Relaxed point defects in CdInPSe (R3m)

Each is one defect in a periodic cell, named by the atoms that it adds and removes. Nearby atoms may have rearranged, and its site needn't be the most stable one. Unless it was free, the lattice is the bulk crystal's, which may come from another functional.

Ag in place of one In atom (AgCd12In11P12Se12, charge +2), loosely relaxed in r2SCAN+rVV10:
48
Lattice="-8.4226 2.4314 -6.9843 -2.1056 -8.5099 -6.9843 -10.5282 1.2157 6.9843" pbc="T T T"
P -10.469 -6.045 -11.42
In -10.663 -3.581 -10.738
Se -4.136 -7.231 -8.06
Se -6.219 -3.594 -8.077
Se -10.57 -3.543 -8.07
Se -8.326 0.032 -8.064
Se -14.633 -3.593 -7.95
Cd -8.412 -4.857 -7.764
Cd -12.569 -4.893 -6.983
Cd -16.749 -4.809 -6.96
Cd -14.618 -1.147 -6.963
Cd -10.441 -1.137 -6.96
Cd -8.581 2.338 -6.915
P -12.669 -4.712 -4.493
P -14.787 -1.243 -4.46
P -16.869 -4.916 -4.449
P -4.425 -4.874 -4.434
P -6.433 -1.401 -4.434
P -19.008 -1.207 -4.448
P -10.567 -1.189 -4.441
P -12.632 2.381 -4.437
Ag -11.004 -6.351 -4.296
In -16.894 -2.458 -3.752
In -6.329 1.061 -3.758
In -14.709 -6.082 -3.722
In -4.23 -2.445 -3.677
In -10.476 1.245 -3.682
In -12.685 -2.34 -3.644
In -14.689 1.125 -3.639
In -6.475 -6.208 -3.543
In -8.615 -2.507 -3.542
P -9.037 -5.219 -3.409
Se -10.081 -5.822 -1.423
Se -6.242 1.128 -1.089
Se -10.514 1.22 -1.055
Se -12.593 -2.433 -1.018
Se -8.324 -2.372 -0.965
Se -4.119 -2.379 -1.048
Se -14.721 1.252 -1.015
Cd -14.702 -3.628 0.043
Cd -10.438 -3.594 0.025
Cd -16.808 0.018 0.044
Cd -12.634 0 0.003
Cd -4.101 0.032 0.029
Cd -8.408 0.068 -0.005
P -8.307 -0.103 2.487
P -12.648 -0.006 2.53
In -10.515 -1.182 3.257

Ag in place of one In atom (AgCd12In11P12Se12, charge -1, atomic moments summing to 0.6 μB), relaxed in r2SCAN+rVV10:
48
Lattice="-8.4226 2.4314 -6.9843 -2.1056 -8.5099 -6.9843 -10.5282 1.2157 6.9843" pbc="T T T"
P -10.525 -6.083 -11.429
In -10.539 -3.649 -10.668
Se -4.18 -7.304 -8.024
Se -14.752 -3.656 -8.04
Se -6.321 -3.656 -8.019
Se -10.545 -3.649 -8.029
Se -8.411 0.026 -8.023
Cd -8.444 -4.881 -6.976
Cd -20.967 -4.816 -6.985
Cd -14.765 -1.232 -6.973
Cd -10.514 -1.216 -6.974
Cd -12.673 -4.855 -6.929
Cd -16.893 -4.84 -6.948
P -8.488 -4.911 -4.458
P -4.229 -4.863 -4.451
P -6.323 -1.244 -4.451
P -16.827 -4.888 -4.417
P -12.544 -4.876 -4.433
P -18.959 -1.191 -4.414
P -14.751 -1.225 -4.44
P -10.541 -1.224 -4.444
P -12.642 2.415 -4.445
Ag -10.542 -6.086 -3.75
In -6.368 -6.083 -3.704
In -14.67 -6.049 -3.704
In -12.66 -2.477 -3.717
In -8.449 -2.487 -3.702
In -16.858 -2.444 -3.697
In -4.197 -2.43 -3.692
In -14.79 1.212 -3.718
In -10.534 1.205 -3.691
In -6.32 1.195 -3.686
Se -10.479 -6.052 -1.075
Se -8.435 -2.44 -1.054
Se -12.61 -2.43 -1.045
Se -4.211 -2.437 -1.042
Se -14.723 1.229 -1.046
Se -10.511 1.224 -1.047
Se -6.321 1.194 -1.046
Cd -10.528 -3.705 0.039
Cd -14.718 -3.649 -0.005
Cd -16.832 0.009 -0.005
Cd -12.626 0 0.002
Cd -4.199 0.004 0.01
Cd -8.433 -0.036 0.054
P -12.611 0.01 2.541
P -8.385 0.085 2.55
In -10.464 -1.171 3.28

Ag in place of one In atom (AgCd12In11P12Se12, charge +1, atomic moments summing to 0.6 μB), relaxed in r2SCAN+rVV10:
48
Lattice="-8.4226 2.4314 -6.9843 -2.1056 -8.5099 -6.9843 -10.5282 1.2157 6.9843" pbc="T T T"
P -10.504 -6.079 -11.433
In -10.561 -3.647 -10.678
Se -4.175 -7.295 -8.029
Se -14.725 -3.675 -8.015
Se -6.337 -3.673 -8.023
Se -10.523 -3.64 -8.03
Se -8.393 0.015 -8.029
Cd -16.873 -4.872 -6.993
Cd -8.446 -4.893 -6.979
Cd -21.004 -4.843 -6.992
Cd -14.752 -1.237 -6.988
Cd -10.51 -1.209 -6.981
Cd -12.613 -4.864 -6.934
P -16.827 -4.904 -4.451
P -4.252 -4.868 -4.454
P -6.331 -1.277 -4.456
P -14.771 -1.247 -4.454
P -8.519 -4.945 -4.441
P -12.523 -4.846 -4.4
P -18.962 -1.197 -4.446
P -10.537 -1.221 -4.449
P -12.623 2.399 -4.448
In -14.679 -6.071 -3.694
Ag -10.572 -6.119 -3.734
In -6.378 -6.122 -3.68
In -16.883 -2.468 -3.699
In -8.48 -2.499 -3.683
In -12.672 -2.434 -3.706
In -4.205 -2.444 -3.682
In -14.744 1.165 -3.706
In -10.515 1.202 -3.687
In -6.321 1.161 -3.698
Se -10.499 -6.072 -1.111
Se -12.626 -2.426 -1.047
Se -8.429 -2.433 -1.034
Se -4.201 -2.439 -1.041
Se -14.719 1.201 -1.047
Se -10.485 1.225 -1.031
Se -6.297 1.194 -1.05
Cd -10.542 -3.686 -0.003
Cd -14.732 -3.644 -0.008
Cd -16.828 -0.016 -0.009
Cd -12.608 0.001 -0.002
Cd -8.398 -0.01 0.046
Cd -4.187 -0.007 0.004
P -12.603 0.005 2.535
P -8.334 0.067 2.58
In -10.477 -1.182 3.29

Mn in place of one In atom (Cd12In11MnP12Se12, charge +4, atomic moments summing to 2.4 μB), loosely relaxed in r2SCAN+rVV10:
48
Lattice="-8.4226 2.4314 -6.9843 -2.1056 -8.5099 -6.9843 -10.5282 1.2157 6.9843" pbc="T T T"
P -10.487 -6.061 -11.444
In -10.537 -3.636 -10.692
Se -4.188 -7.3 -8.038
Se -14.694 -3.654 -7.961
Se -6.355 -3.67 -8.027
Se -10.506 -3.621 -8.031
Se -8.414 0.015 -8.04
Cd -16.836 -4.883 -7.029
Cd -12.552 -4.891 -6.981
Cd -4.267 -4.878 -6.986
Cd -6.351 -1.26 -6.986
Cd -10.511 -1.209 -6.972
Cd -8.463 -4.885 -6.947
P -16.81 -4.875 -4.487
P -18.937 -1.193 -4.488
P -12.443 -4.995 -4.389
P -8.563 -4.944 -4.358
P -4.254 -4.871 -4.431
P -6.336 -1.256 -4.429
P -14.742 -1.222 -4.434
P -10.532 -1.216 -4.424
P -12.63 2.421 -4.423
In -14.706 -6.105 -3.693
In -16.868 -2.454 -3.706
In -12.629 -2.468 -3.705
In -4.225 -2.447 -3.686
In -14.762 1.229 -3.704
In -10.5 1.226 -3.697
In -6.306 1.195 -3.705
Mn -10.496 -6.068 -3.623
In -6.358 -6.113 -3.64
In -8.467 -2.452 -3.643
Se -10.511 -6.071 -1.25
Se -12.665 -2.461 -1.048
Se -8.406 -2.389 -0.978
Se -4.189 -2.42 -1.024
Se -14.775 1.201 -1.047
Se -10.535 1.208 -1.036
Se -6.278 1.222 -1.045
Cd -12.62 -7.292 -0.012
Cd -10.541 -3.633 -0.047
Cd -6.293 -3.634 -0.003
Cd -12.658 -0.019 -0.044
Cd -4.193 0.007 0.015
Cd -8.401 0.083 0.003
P -12.642 -0.013 2.511
P -8.439 0.219 2.595
In -10.528 -1.186 3.288

Mn in place of one In atom (Cd12In11MnP12Se12, charge +2, atomic moments summing to 2.4 μB), loosely relaxed in r2SCAN+rVV10:
48
Lattice="-8.4226 2.4314 -6.9843 -2.1056 -8.5099 -6.9843 -10.5282 1.2157 6.9843" pbc="T T T"
P -10.482 -6.055 -11.45
In -10.545 -3.622 -10.686
Se -4.187 -7.293 -8.054
Se -8.406 0.014 -8.054
Se -14.704 -3.658 -7.974
Se -6.368 -3.681 -8.01
Se -10.507 -3.626 -8.031
Cd -16.835 -4.882 -7.007
Cd -12.559 -4.895 -6.979
Cd -4.255 -4.873 -6.975
Cd -6.344 -1.255 -6.976
Cd -14.721 -1.209 -6.959
Cd -10.513 -1.2 -6.976
Cd -8.468 -4.89 -6.931
P -16.813 -4.876 -4.47
P -18.94 -1.195 -4.469
P -12.427 -4.985 -4.4
P -8.573 -4.947 -4.35
P -4.261 -4.866 -4.442
P -6.339 -1.262 -4.444
P -14.748 -1.227 -4.432
P -10.537 -1.214 -4.442
P -12.637 2.419 -4.442
In -14.693 -6.11 -3.705
In -12.626 -2.451 -3.684
In -16.859 -2.447 -3.683
In -4.225 -2.444 -3.67
In -14.75 1.222 -3.685
In -10.498 1.231 -3.725
In -6.299 1.183 -3.703
Mn -10.498 -6.073 -3.618
In -6.35 -6.12 -3.644
In -8.471 -2.438 -3.644
Se -10.518 -6.08 -1.237
Se -12.656 -2.465 -1.051
Se -14.774 1.206 -1.051
Se -10.531 1.213 -1.066
Se -8.412 -2.401 -0.99
Se -4.195 -2.425 -1.036
Se -6.288 1.221 -1.046
Cd -10.536 -3.638 -0.021
Cd -12.648 -0.013 -0.042
Cd -4.19 0.001 0.008
Cd -8.412 0.075 0.004
P -12.643 -0.012 2.496
P -8.425 0.224 2.585
In -10.53 -1.173 3.279
Cd -10.524 1.214 6.968

Mn in place of one In atom (Cd12In11MnP12Se12, atomic moments summing to 3.8 μB), loosely relaxed in r2SCAN+rVV10:
48
Lattice="-8.4226 2.4314 -6.9843 -2.1056 -8.5099 -6.9843 -10.5282 1.2157 6.9843" pbc="T T T"
P -10.493 -6.063 -11.452
In -10.55 -3.628 -10.68
Se -4.169 -7.294 -8.044
Se -14.715 -3.666 -8.009
Se -6.373 -3.684 -8.008
Se -10.533 -3.635 -8.034
Se -8.397 0.031 -8.042
Cd -16.855 -4.868 -6.978
Cd -4.226 -4.86 -6.989
Cd -14.755 -1.229 -6.972
Cd -10.506 -1.202 -6.985
Cd -6.317 -1.237 -6.99
Cd -12.614 -4.879 -6.927
Cd -8.486 -4.906 -6.932
P -4.259 -4.867 -4.452
P -6.343 -1.264 -4.454
P -10.54 -1.217 -4.454
P -12.634 2.411 -4.454
P -8.56 -4.954 -4.38
P -16.819 -4.89 -4.445
P -12.471 -4.929 -4.403
P -18.958 -1.18 -4.443
P -14.764 -1.233 -4.438
In -14.669 -6.073 -3.714
In -6.373 -6.108 -3.671
In -16.878 -2.453 -3.691
In -12.651 -2.472 -3.716
In -8.473 -2.481 -3.672
In -4.215 -2.437 -3.687
In -14.78 1.217 -3.715
In -10.508 1.219 -3.71
In -6.309 1.179 -3.696
Mn -10.518 -6.077 -3.616
Se -10.454 -6.036 -1.144
Se -12.642 -2.433 -1.055
Se -14.743 1.208 -1.054
Se -10.506 1.224 -1.064
Se -6.303 1.196 -1.051
Se -8.424 -2.41 -1.025
Se -4.207 -2.435 -1.044
Cd -12.56 -7.255 -0.022
Cd -10.538 -3.654 0.009
Cd -12.625 0.003 -0.021
Cd -4.183 0.002 0
Cd -8.422 0.016 0.054
P -12.629 0.001 2.516
P -8.394 0.17 2.579
In -10.488 -1.158 3.272

Mn in place of one In atom (Cd12In11MnP12Se12, charge -2, atomic moments summing to 3.8 μB), relaxed in r2SCAN+rVV10:
48
Lattice="-8.4226 2.4314 -6.9843 -2.1056 -8.5099 -6.9843 -10.5282 1.2157 6.9843" pbc="T T T"
P -10.534 -6.083 -11.433
In -10.534 -3.647 -10.669
Se -4.201 -7.305 -8.036
Se -14.723 -3.662 -8.037
Se -10.523 -3.661 -8.018
Se -6.328 -3.659 -8.025
Se -8.421 0.006 -8.036
Cd -21.002 -4.838 -6.987
Cd -16.871 -4.842 -6.984
Cd -14.769 -1.236 -6.971
Cd -10.528 -1.221 -6.974
Cd -12.638 -4.867 -6.911
Cd -8.426 -4.87 -6.893
P -4.214 -4.864 -4.451
P -16.845 -4.873 -4.444
P -12.538 -4.934 -4.398
P -8.541 -4.933 -4.38
P -18.954 -1.218 -4.447
P -14.732 -1.211 -4.44
P -10.521 -1.236 -4.443
P -6.312 -1.223 -4.45
P -12.641 2.444 -4.444
Mn -10.54 -6.088 -3.666
In -14.698 -6.046 -3.72
In -6.366 -6.044 -3.72
In -12.637 -2.49 -3.73
In -8.412 -2.494 -3.719
In -16.841 -2.435 -3.705
In -4.186 -2.423 -3.712
In -14.787 1.241 -3.73
In -10.543 1.202 -3.704
In -6.319 1.205 -3.686
Se -10.51 -6.075 -1.114
Se -12.618 -2.433 -1.057
Se -8.424 -2.414 -1.052
Se -4.218 -2.441 -1.053
Se -14.727 1.222 -1.056
Se -10.509 1.223 -1.052
Se -6.32 1.22 -1.035
Cd -10.518 -3.69 -0.002
Cd -14.727 -3.65 -0.003
Cd -16.836 0.003 -0.002
Cd -12.624 0 -0.001
Cd -4.211 -0.006 0.009
Cd -8.424 -0.005 0.075
P -12.606 0.012 2.537
P -8.434 0.115 2.589
In -10.476 -1.204 3.264

Mn in place of one In atom (Cd12In11MnP12Se12, charge -1, atomic moments summing to 4.4 μB), loosely relaxed in r2SCAN+rVV10:
48
Lattice="-8.4226 2.4314 -6.9843 -2.1056 -8.5099 -6.9843 -10.5282 1.2157 6.9843" pbc="T T T"
P -10.525 -6.081 -11.431
In -10.523 -3.644 -10.671
Se -4.2 -7.307 -8.037
Se -14.721 -3.667 -8.026
Se -10.523 -3.654 -8.026
Se -6.332 -3.662 -8.031
Se -8.421 0.007 -8.036
Cd -16.877 -4.852 -6.988
Cd -4.211 -4.87 -6.989
Cd -21.011 -4.842 -6.984
Cd -14.768 -1.234 -6.981
Cd -10.524 -1.218 -6.974
Cd -6.317 -1.221 -6.989
Cd -12.63 -4.872 -6.917
Cd -8.434 -4.875 -6.91
P -16.832 -4.875 -4.451
P -4.213 -4.87 -4.452
P -18.95 -1.202 -4.452
P -6.319 -1.222 -4.452
P -12.527 -4.935 -4.4
P -8.503 -4.915 -4.391
P -14.743 -1.22 -4.448
P -10.525 -1.229 -4.443
P -12.639 2.432 -4.443
In -14.688 -6.061 -3.719
In -6.35 -6.059 -3.706
In -12.641 -2.487 -3.726
In -8.416 -2.479 -3.707
In -16.85 -2.439 -3.705
In -4.205 -2.434 -3.7
In -14.789 1.235 -3.725
In -10.535 1.206 -3.696
In -6.31 1.209 -3.686
Mn -10.508 -6.063 -3.639
Se -10.516 -6.075 -1.111
Se -12.63 -2.435 -1.058
Se -14.736 1.215 -1.058
Se -10.516 1.218 -1.051
Se -8.427 -2.41 -1.042
Se -4.217 -2.441 -1.05
Se -6.314 1.215 -1.041
Cd -10.53 -3.685 -0.005
Cd -12.632 -0.004 -0.003
Cd -4.205 -0.005 0.011
Cd -8.424 0.004 0.069
P -12.631 -0.002 2.531
P -8.428 0.131 2.586
In -10.483 -1.182 3.265

Mn in place of one In atom (Cd12In11MnP12Se12, charge +1, atomic moments summing to 3.1 μB), relaxed in r2SCAN+rVV10:
48
Lattice="-8.4226 2.4314 -6.9843 -2.1056 -8.5099 -6.9843 -10.5282 1.2157 6.9843" pbc="T T T"
P -10.486 -6.055 -11.448
In -10.55 -3.619 -10.688
Se -4.189 -7.285 -8.047
Se -14.718 -3.673 -8
Se -6.369 -3.681 -8.021
Se -10.519 -3.63 -8.03
Se -8.4 0.009 -8.047
Cd -16.872 -4.88 -7.023
Cd -4.24 -4.859 -6.98
Cd -14.749 -1.228 -6.977
Cd -10.514 -1.199 -6.974
Cd -6.324 -1.248 -6.978
Cd -12.585 -4.87 -6.928
Cd -8.471 -4.896 -6.936
P -16.822 -4.888 -4.478
P -18.952 -1.188 -4.474
P -8.566 -4.953 -4.376
P -12.462 -4.884 -4.368
P -4.264 -4.864 -4.444
P -6.338 -1.271 -4.443
P -14.767 -1.233 -4.444
P -10.538 -1.206 -4.442
P -12.622 2.408 -4.443
In -14.673 -6.065 -3.71
In -6.373 -6.117 -3.667
In -16.878 -2.457 -3.697
In -8.478 -2.472 -3.664
In -12.656 -2.425 -3.702
In -4.204 -2.435 -3.681
In -14.742 1.192 -3.706
In -10.493 1.229 -3.699
In -6.304 1.174 -3.705
Mn -10.54 -6.085 -3.648
Se -10.526 -6.077 -1.207
Se -12.656 -2.428 -1.052
Se -14.746 1.192 -1.054
Se -8.429 -2.411 -1.013
Se -4.206 -2.434 -1.038
Se -10.494 1.23 -1.036
Se -6.293 1.209 -1.048
Cd -12.617 -7.288 -0.019
Cd -10.556 -3.665 -0.034
Cd -12.619 0.007 -0.008
Cd -4.187 -0.005 0.009
Cd -8.397 0.035 0.053
P -12.611 0.011 2.527
P -8.353 0.158 2.613
In -10.479 -1.167 3.274
